Relaxed structures from a DFT study of Cl at the (10-11)[1-210] symmetric tilt grain boundary in hcp Ru

They can include metastable forms and reference structures, such as a clean host or a free molecule. Learned potentials proposed many of the starting structures, and made any amorphous part.

A slab (1 Cl and 139 Ru atoms), relaxed in r2SCAN with the first 20 atoms held:
140
Lattice="6.7603 -4.8633 0 6.7603 4.8633 0 0 0 39.89" pbc="T T F"
Ru 7.432 -4.081 17.035
Ru 3.376 0.782 17.035
Ru 6.08 0.782 17.035
Ru 8.784 0.782 17.035
Ru 11.488 0.782 17.035
Ru 6.08 -2.662 18.92
Ru 8.784 -2.662 18.92
Ru 2.024 -0.418 18.92
Ru 4.728 -0.418 18.92
Ru 7.432 -0.418 18.92
Ru 10.136 -0.418 18.92
Ru 12.84 -0.418 18.92
Ru 4.728 2.201 18.92
Ru 7.432 2.201 18.92
Ru 10.136 2.201 18.92
Ru 7.432 -4.086 20.806
Ru 3.376 0.777 20.806
Ru 6.08 0.777 20.806
Ru 8.784 0.777 20.806
Ru 11.488 0.777 20.806
Ru 2.023 -0.718 6.503
Ru 4.728 -0.718 6.503
Ru 7.432 -0.718 6.503
Ru 10.136 -0.718 6.503
Ru 6.08 4.145 6.503
Ru 4.726 -3.375 6.783
Ru 7.431 -3.375 6.783
Ru 3.374 1.488 6.783
Ru 6.078 1.488 6.783
Ru 8.783 1.488 6.783
Ru 3.374 -1.84 8.439
Ru 6.078 -1.84 8.439
Ru 8.782 -1.84 8.439
Ru 4.726 3.023 8.439
Ru 7.43 3.023 8.439
Ru 2.021 0.397 8.764
Ru 4.725 0.397 8.764
Ru 7.43 0.397 8.764
Ru 10.134 0.397 8.764
Ru 12.838 0.397 8.764
Ru 4.727 -2.985 10.515
Ru 7.431 -2.985 10.515
Ru 3.374 1.879 10.515
Ru 6.079 1.879 10.515
Ru 8.783 1.879 10.515
Ru 3.375 -0.741 10.854
Ru 6.079 -0.741 10.854
Ru 8.783 -0.741 10.854
Ru 11.488 -0.741 10.854
Ru 7.431 4.122 10.854
Ru 6.079 -4.109 12.553
Ru 2.023 0.755 12.553
Ru 4.727 0.755 12.553
Ru 7.431 0.755 12.553
Ru 10.136 0.755 12.553
Ru 4.727 -1.865 12.903
Ru 7.431 -1.865 12.903
Ru 10.135 -1.865 12.903
Ru 6.079 2.998 12.903
Ru 8.783 2.998 12.903
Ru 0.671 -0.38 14.626
Ru 3.375 -0.38 14.626
Ru 6.079 -0.38 14.626
Ru 8.784 -0.38 14.626
Ru 11.488 -0.38 14.626
Ru 6.08 -2.996 14.942
Ru 8.784 -2.996 14.942
Ru 4.728 1.867 14.941
Ru 7.432 1.867 14.941
Ru 10.136 1.867 14.941
Ru 4.727 -1.507 16.642
Ru 7.431 -1.507 16.641
Ru 10.136 -1.507 16.642
Ru 6.079 3.356 16.642
Ru 8.783 3.356 16.642
Ru 4.727 -1.508 21.199
Ru 7.431 -1.508 21.199
Ru 10.136 -1.508 21.198
Ru 6.079 3.354 21.197
Ru 8.784 3.354 21.197
Ru 6.079 -2.997 22.896
Ru 8.785 -2.997 22.896
Ru 4.728 1.864 22.898
Ru 7.432 1.866 22.899
Ru 10.136 1.864 22.898
Ru 0.671 -0.379 23.219
Ru 3.375 -0.382 23.218
Ru 6.079 -0.381 23.217
Ru 8.783 -0.381 23.217
Ru 11.487 -0.382 23.218
Ru 4.728 -1.867 24.939
Ru 7.431 -1.868 24.937
Ru 10.135 -1.867 24.939
Ru 6.079 2.996 24.937
Ru 8.783 2.996 24.937
Ru 6.078 -4.111 25.282
Ru 2.024 0.753 25.282
Ru 4.727 0.754 25.286
Ru 7.431 0.752 25.285
Ru 10.134 0.753 25.286
Ru 3.376 -0.741 26.995
Ru 6.077 -0.739 26.993
Ru 8.785 -0.739 26.993
Ru 11.486 -0.741 26.995
Ru 7.431 4.124 26.985
Ru 4.724 -2.984 27.337
Ru 7.431 -2.991 27.338
Ru 3.378 1.879 27.337
Ru 6.079 1.883 27.332
Ru 8.782 1.883 27.332
Ru 2.026 0.392 29.037
Ru 4.729 0.377 29.039
Ru 7.431 0.383 29.036
Ru 10.133 0.376 29.039
Ru 12.835 0.392 29.037
Ru 3.368 -1.855 29.394
Ru 6.087 -1.86 29.377
Ru 8.773 -1.86 29.377
Ru 4.732 3.008 29.394
Ru 7.43 3.008 29.386
Ru 4.746 -3.331 31.133
Ru 7.431 -3.344 31.118
Ru 3.353 1.531 31.133
Ru 6.076 1.523 31.113
Ru 8.784 1.523 31.113
Ru 2.017 -0.713 31.429
Ru 7.43 -0.745 31.448
Ru 6.083 4.151 31.429
Ru 4.732 -0.729 31.467
Ru 10.129 -0.728 31.467
Ru 6.087 -2.264 33.104
Ru 8.774 -2.265 33.104
Ru 3.334 -2.208 33.09
Ru 7.43 2.583 33.098
Ru 4.766 2.656 33.09
Ru 3.43 0.37 33.394
Ru 6.061 0.43 33.355
Ru 8.799 0.429 33.355
Ru 11.432 0.371 33.392
Cl 7.43 -3.015 34.945

A slab (1 Cl and 140 Ru atoms), relaxed in r2SCAN with the first 20 atoms held:
141
Lattice="6.7603 -4.8633 0 6.7603 4.8633 0 0 0 39.89" pbc="T T F"
Ru 7.432 -4.081 17.035
Ru 3.376 0.782 17.035
Ru 6.08 0.782 17.035
Ru 8.784 0.782 17.035
Ru 11.488 0.782 17.035
Ru 6.08 -2.662 18.92
Ru 8.784 -2.662 18.92
Ru 2.024 -0.418 18.92
Ru 4.728 -0.418 18.92
Ru 7.432 -0.418 18.92
Ru 10.136 -0.418 18.92
Ru 12.84 -0.418 18.92
Ru 4.728 2.201 18.92
Ru 7.432 2.201 18.92
Ru 10.136 2.201 18.92
Ru 7.432 -4.086 20.806
Ru 3.376 0.777 20.806
Ru 6.08 0.777 20.806
Ru 8.784 0.777 20.806
Ru 11.488 0.777 20.806
Ru 2.025 -0.715 6.505
Ru 4.729 -0.715 6.505
Ru 7.433 -0.715 6.505
Ru 10.137 -0.715 6.505
Ru 6.081 4.148 6.505
Ru 4.728 -3.372 6.784
Ru 7.432 -3.372 6.784
Ru 3.376 1.491 6.784
Ru 6.08 1.491 6.784
Ru 8.784 1.491 6.784
Ru 3.376 -1.838 8.441
Ru 6.08 -1.838 8.441
Ru 8.784 -1.838 8.441
Ru 4.728 3.026 8.441
Ru 7.432 3.026 8.441
Ru 2.023 0.399 8.765
Ru 4.727 0.399 8.765
Ru 7.431 0.399 8.765
Ru 10.135 0.399 8.765
Ru 12.839 0.399 8.765
Ru 4.728 -2.982 10.516
Ru 7.432 -2.982 10.516
Ru 3.376 1.881 10.516
Ru 6.08 1.881 10.516
Ru 8.784 1.881 10.516
Ru 3.376 -0.739 10.855
Ru 6.08 -0.739 10.855
Ru 8.785 -0.739 10.855
Ru 11.489 -0.739 10.855
Ru 7.432 4.125 10.855
Ru 6.08 -4.107 12.553
Ru 2.024 0.756 12.553
Ru 4.728 0.757 12.553
Ru 7.432 0.756 12.553
Ru 10.136 0.756 12.553
Ru 4.728 -1.863 12.904
Ru 7.432 -1.863 12.904
Ru 10.136 -1.863 12.904
Ru 6.08 3 12.904
Ru 8.784 3 12.904
Ru 0.672 -0.379 14.626
Ru 3.376 -0.379 14.626
Ru 6.08 -0.379 14.626
Ru 8.784 -0.379 14.626
Ru 11.488 -0.379 14.626
Ru 6.08 -2.996 14.942
Ru 8.784 -2.996 14.942
Ru 4.728 1.868 14.942
Ru 7.432 1.868 14.942
Ru 10.136 1.868 14.942
Ru 4.728 -1.507 16.642
Ru 7.432 -1.507 16.642
Ru 10.136 -1.507 16.642
Ru 6.08 3.356 16.642
Ru 8.784 3.356 16.642
Ru 4.727 -1.509 21.198
Ru 7.432 -1.509 21.197
Ru 10.136 -1.509 21.197
Ru 6.08 3.355 21.198
Ru 8.784 3.355 21.197
Ru 6.08 -2.999 22.896
Ru 8.784 -2.998 22.897
Ru 4.729 1.864 22.896
Ru 7.432 1.864 22.896
Ru 10.137 1.864 22.896
Ru 0.672 -0.382 23.217
Ru 3.375 -0.382 23.217
Ru 6.08 -0.382 23.217
Ru 8.784 -0.382 23.218
Ru 11.488 -0.382 23.217
Ru 4.728 -1.869 24.937
Ru 7.433 -1.869 24.938
Ru 10.135 -1.869 24.938
Ru 6.08 2.995 24.937
Ru 8.784 2.994 24.936
Ru 6.079 -4.111 25.282
Ru 2.023 0.752 25.282
Ru 4.727 0.752 25.283
Ru 7.431 0.752 25.282
Ru 10.137 0.752 25.282
Ru 3.376 -0.739 26.988
Ru 6.08 -0.741 26.991
Ru 8.784 -0.739 26.991
Ru 11.488 -0.741 26.991
Ru 7.432 4.125 26.988
Ru 4.729 -2.986 27.333
Ru 7.432 -2.985 27.334
Ru 3.376 1.879 27.334
Ru 6.079 1.877 27.333
Ru 8.784 1.877 27.334
Ru 2.024 0.387 29.034
Ru 4.729 0.38 29.033
Ru 7.431 0.383 29.04
Ru 10.137 0.383 29.04
Ru 12.839 0.38 29.033
Ru 3.376 -1.857 29.372
Ru 6.081 -1.861 29.383
Ru 8.783 -1.861 29.384
Ru 4.725 3.002 29.383
Ru 7.43 3.006 29.372
Ru 4.719 -3.341 31.129
Ru 7.44 -3.337 31.134
Ru 3.365 1.526 31.134
Ru 6.086 1.522 31.129
Ru 8.782 1.531 31.084
Ru 2.023 -0.717 31.444
Ru 4.721 -0.707 31.446
Ru 6.085 4.156 31.446
Ru 7.445 -0.711 31.462
Ru 10.121 -0.711 31.46
Ru 3.376 -2.276 33.103
Ru 6.063 -2.256 33.093
Ru 4.744 2.607 33.092
Ru 7.432 2.588 33.102
Ru 8.784 -2.271 33.157
Ru 0.66 0.368 33.384
Ru 3.388 0.368 33.385
Ru 6.058 0.4 33.383
Ru 11.509 0.4 33.383
Ru 8.783 0.437 33.481
Cl 8.796 -1.138 35.279

A slab (1 Cl and 140 Ru atoms), relaxed in r2SCAN with the first 20 atoms held:
141
Lattice="6.7603 -4.8633 0 6.7603 4.8633 0 0 0 39.89" pbc="T T F"
Ru 7.432 -4.081 17.035
Ru 3.376 0.782 17.035
Ru 6.08 0.782 17.035
Ru 8.784 0.782 17.035
Ru 11.488 0.782 17.035
Ru 6.08 -2.662 18.92
Ru 8.784 -2.662 18.92
Ru 2.024 -0.418 18.92
Ru 4.728 -0.418 18.92
Ru 7.432 -0.418 18.92
Ru 10.136 -0.418 18.92
Ru 12.84 -0.418 18.92
Ru 4.728 2.201 18.92
Ru 7.432 2.201 18.92
Ru 10.136 2.201 18.92
Ru 7.432 -4.086 20.806
Ru 3.376 0.777 20.806
Ru 6.08 0.777 20.806
Ru 8.784 0.777 20.806
Ru 11.488 0.777 20.806
Ru 2.025 -0.716 6.503
Ru 4.729 -0.716 6.503
Ru 7.433 -0.716 6.503
Ru 10.137 -0.716 6.503
Ru 6.081 4.148 6.503
Ru 4.728 -3.373 6.783
Ru 7.432 -3.373 6.783
Ru 3.376 1.49 6.783
Ru 6.08 1.49 6.783
Ru 8.784 1.49 6.783
Ru 3.376 -1.838 8.44
Ru 6.08 -1.838 8.44
Ru 8.784 -1.838 8.44
Ru 4.728 3.025 8.44
Ru 7.432 3.025 8.44
Ru 2.023 0.399 8.764
Ru 4.727 0.399 8.764
Ru 7.431 0.399 8.764
Ru 10.135 0.399 8.764
Ru 12.839 0.399 8.764
Ru 4.728 -2.983 10.515
Ru 7.432 -2.983 10.515
Ru 3.376 1.88 10.515
Ru 6.08 1.88 10.515
Ru 8.784 1.88 10.515
Ru 3.376 -0.739 10.854
Ru 6.08 -0.739 10.854
Ru 8.785 -0.739 10.854
Ru 11.489 -0.739 10.854
Ru 7.432 4.124 10.854
Ru 6.08 -4.107 12.553
Ru 2.024 0.756 12.553
Ru 4.728 0.756 12.553
Ru 7.432 0.756 12.553
Ru 10.136 0.756 12.553
Ru 4.728 -1.863 12.903
Ru 7.432 -1.864 12.903
Ru 10.136 -1.863 12.903
Ru 6.08 3 12.903
Ru 8.784 3 12.903
Ru 0.672 -0.379 14.626
Ru 3.376 -0.379 14.626
Ru 6.08 -0.379 14.626
Ru 8.784 -0.379 14.626
Ru 11.488 -0.379 14.626
Ru 6.08 -2.996 14.942
Ru 8.784 -2.996 14.941
Ru 4.728 1.867 14.941
Ru 7.432 1.867 14.941
Ru 10.136 1.867 14.941
Ru 4.727 -1.507 16.642
Ru 7.432 -1.507 16.641
Ru 10.136 -1.507 16.642
Ru 6.08 3.356 16.641
Ru 8.784 3.356 16.641
Ru 4.729 -1.509 21.198
Ru 7.434 -1.509 21.198
Ru 10.138 -1.508 21.198
Ru 6.081 3.354 21.197
Ru 8.786 3.354 21.198
Ru 6.084 -2.999 22.898
Ru 8.788 -2.999 22.898
Ru 4.732 1.864 22.896
Ru 7.436 1.864 22.895
Ru 10.14 1.864 22.897
Ru 0.676 -0.382 23.217
Ru 3.38 -0.383 23.218
Ru 6.084 -0.382 23.218
Ru 8.788 -0.383 23.218
Ru 11.492 -0.383 23.218
Ru 4.734 -1.869 24.939
Ru 7.437 -1.871 24.937
Ru 10.141 -1.869 24.939
Ru 6.086 2.994 24.938
Ru 8.789 2.994 24.938
Ru 6.085 -4.112 25.283
Ru 2.03 0.751 25.283
Ru 4.734 0.752 25.283
Ru 7.438 0.751 25.283
Ru 10.141 0.752 25.283
Ru 3.384 -0.741 26.99
Ru 6.085 -0.742 26.995
Ru 8.793 -0.742 26.995
Ru 11.495 -0.741 26.991
Ru 7.439 4.126 26.989
Ru 4.735 -2.989 27.336
Ru 7.44 -2.982 27.335
Ru 3.384 1.875 27.336
Ru 6.09 1.876 27.333
Ru 8.79 1.876 27.334
Ru 2.032 0.385 29.038
Ru 4.738 0.379 29.032
Ru 7.441 0.387 29.04
Ru 10.144 0.379 29.032
Ru 12.85 0.385 29.039
Ru 3.384 -1.864 29.383
Ru 6.091 -1.862 29.387
Ru 8.79 -1.862 29.387
Ru 4.737 2.999 29.383
Ru 7.441 3.01 29.369
Ru 4.741 -3.337 31.133
Ru 7.441 -3.339 31.139
Ru 3.381 1.526 31.134
Ru 6.086 1.525 31.112
Ru 8.795 1.525 31.113
Ru 2.035 -0.717 31.444
Ru 7.441 -0.702 31.445
Ru 6.087 4.146 31.444
Ru 4.743 -0.707 31.455
Ru 10.14 -0.707 31.456
Ru 3.381 -2.267 33.104
Ru 6.077 -2.274 33.124
Ru 8.806 -2.274 33.124
Ru 4.744 2.595 33.105
Ru 7.442 2.617 33.094
Ru 0.682 0.355 33.394
Ru 3.379 0.383 33.387
Ru 6.045 0.426 33.433
Ru 8.84 0.426 33.433
Ru 11.506 0.383 33.387
Cl 7.447 -1.039 34.931

A slab (1 Cl and 140 Ru atoms), relaxed in r2SCAN with the first 20 atoms held:
141
Lattice="6.7603 -4.8633 0 6.7603 4.8633 0 0 0 39.89" pbc="T T F"
Ru 7.432 -4.081 17.035
Ru 3.376 0.782 17.035
Ru 6.08 0.782 17.035
Ru 8.784 0.782 17.035
Ru 11.488 0.782 17.035
Ru 6.08 -2.662 18.92
Ru 8.784 -2.662 18.92
Ru 2.024 -0.418 18.92
Ru 4.728 -0.418 18.92
Ru 7.432 -0.418 18.92
Ru 10.136 -0.418 18.92
Ru 12.84 -0.418 18.92
Ru 4.728 2.201 18.92
Ru 7.432 2.201 18.92
Ru 10.136 2.201 18.92
Ru 7.432 -4.086 20.806
Ru 3.376 0.777 20.806
Ru 6.08 0.777 20.806
Ru 8.784 0.777 20.806
Ru 11.488 0.777 20.806
Ru 2.025 -0.716 6.5
Ru 4.729 -0.716 6.5
Ru 7.433 -0.716 6.5
Ru 10.137 -0.716 6.5
Ru 6.081 4.147 6.5
Ru 4.728 -3.373 6.78
Ru 7.432 -3.373 6.78
Ru 3.376 1.49 6.78
Ru 6.08 1.49 6.78
Ru 8.784 1.49 6.78
Ru 3.376 -1.838 8.437
Ru 6.08 -1.838 8.437
Ru 8.784 -1.838 8.437
Ru 4.728 3.025 8.437
Ru 7.432 3.025 8.437
Ru 2.023 0.399 8.762
Ru 4.727 0.399 8.762
Ru 7.431 0.399 8.762
Ru 10.135 0.399 8.762
Ru 12.839 0.399 8.762
Ru 4.728 -2.983 10.513
Ru 7.432 -2.983 10.513
Ru 3.376 1.88 10.513
Ru 6.08 1.88 10.513
Ru 8.784 1.88 10.513
Ru 3.376 -0.739 10.852
Ru 6.08 -0.739 10.852
Ru 8.785 -0.739 10.852
Ru 11.489 -0.739 10.852
Ru 7.432 4.124 10.852
Ru 6.08 -4.107 12.551
Ru 2.024 0.756 12.551
Ru 4.728 0.756 12.551
Ru 7.432 0.756 12.551
Ru 10.136 0.756 12.551
Ru 4.728 -1.863 12.902
Ru 7.432 -1.863 12.902
Ru 10.136 -1.863 12.902
Ru 6.08 3 12.902
Ru 8.784 3 12.902
Ru 0.672 -0.379 14.625
Ru 3.376 -0.379 14.625
Ru 6.08 -0.379 14.625
Ru 8.784 -0.379 14.625
Ru 11.488 -0.379 14.625
Ru 6.08 -2.996 14.941
Ru 8.784 -2.996 14.941
Ru 4.728 1.868 14.941
Ru 7.432 1.868 14.941
Ru 10.136 1.868 14.941
Ru 4.727 -1.507 16.641
Ru 7.432 -1.507 16.641
Ru 10.136 -1.507 16.641
Ru 6.08 3.357 16.641
Ru 8.784 3.357 16.641
Ru 4.727 -1.509 21.198
Ru 7.432 -1.508 21.198
Ru 10.136 -1.509 21.198
Ru 6.079 3.355 21.198
Ru 8.784 3.355 21.198
Ru 6.08 -2.999 22.897
Ru 8.785 -2.999 22.897
Ru 4.728 1.864 22.897
Ru 7.432 1.864 22.897
Ru 10.137 1.864 22.897
Ru 0.672 -0.381 23.218
Ru 3.376 -0.382 23.218
Ru 6.08 -0.382 23.218
Ru 8.784 -0.382 23.218
Ru 11.488 -0.382 23.218
Ru 4.728 -1.869 24.939
Ru 7.432 -1.869 24.937
Ru 10.136 -1.869 24.939
Ru 6.081 2.994 24.938
Ru 8.784 2.994 24.938
Ru 6.08 -4.112 25.283
Ru 2.023 0.751 25.283
Ru 4.727 0.751 25.283
Ru 7.432 0.75 25.283
Ru 10.136 0.751 25.284
Ru 3.376 -0.742 26.991
Ru 6.081 -0.741 26.994
Ru 8.783 -0.741 26.994
Ru 11.488 -0.742 26.991
Ru 7.432 4.12 26.991
Ru 4.729 -2.987 27.337
Ru 7.432 -2.988 27.336
Ru 3.375 1.876 27.337
Ru 6.08 1.877 27.335
Ru 8.784 1.877 27.335
Ru 2.025 0.381 29.045
Ru 4.728 0.38 29.035
Ru 7.432 0.385 29.039
Ru 10.136 0.38 29.035
Ru 12.839 0.381 29.045
Ru 3.38 -1.862 29.374
Ru 6.084 -1.865 29.381
Ru 8.778 -1.865 29.38
Ru 4.723 3.001 29.374
Ru 7.431 3.006 29.378
Ru 4.725 -3.329 31.129
Ru 7.431 -3.341 31.138
Ru 3.376 1.534 31.129
Ru 6.078 1.526 31.119
Ru 8.783 1.527 31.119
Ru 2.027 -0.707 31.451
Ru 4.734 -0.723 31.462
Ru 7.431 -0.728 31.457
Ru 10.129 -0.722 31.462
Ru 6.076 4.156 31.451
Ru 3.363 -2.243 33.105
Ru 6.064 -2.234 33.144
Ru 8.8 -2.234 33.144
Ru 4.74 2.62 33.104
Ru 7.431 2.62 33.1
Ru 0.672 0.344 33.419
Ru 3.42 0.384 33.382
Ru 6.087 0.435 33.374
Ru 8.775 0.435 33.374
Ru 11.444 0.384 33.382
Cl 7.429 -2.803 35.145
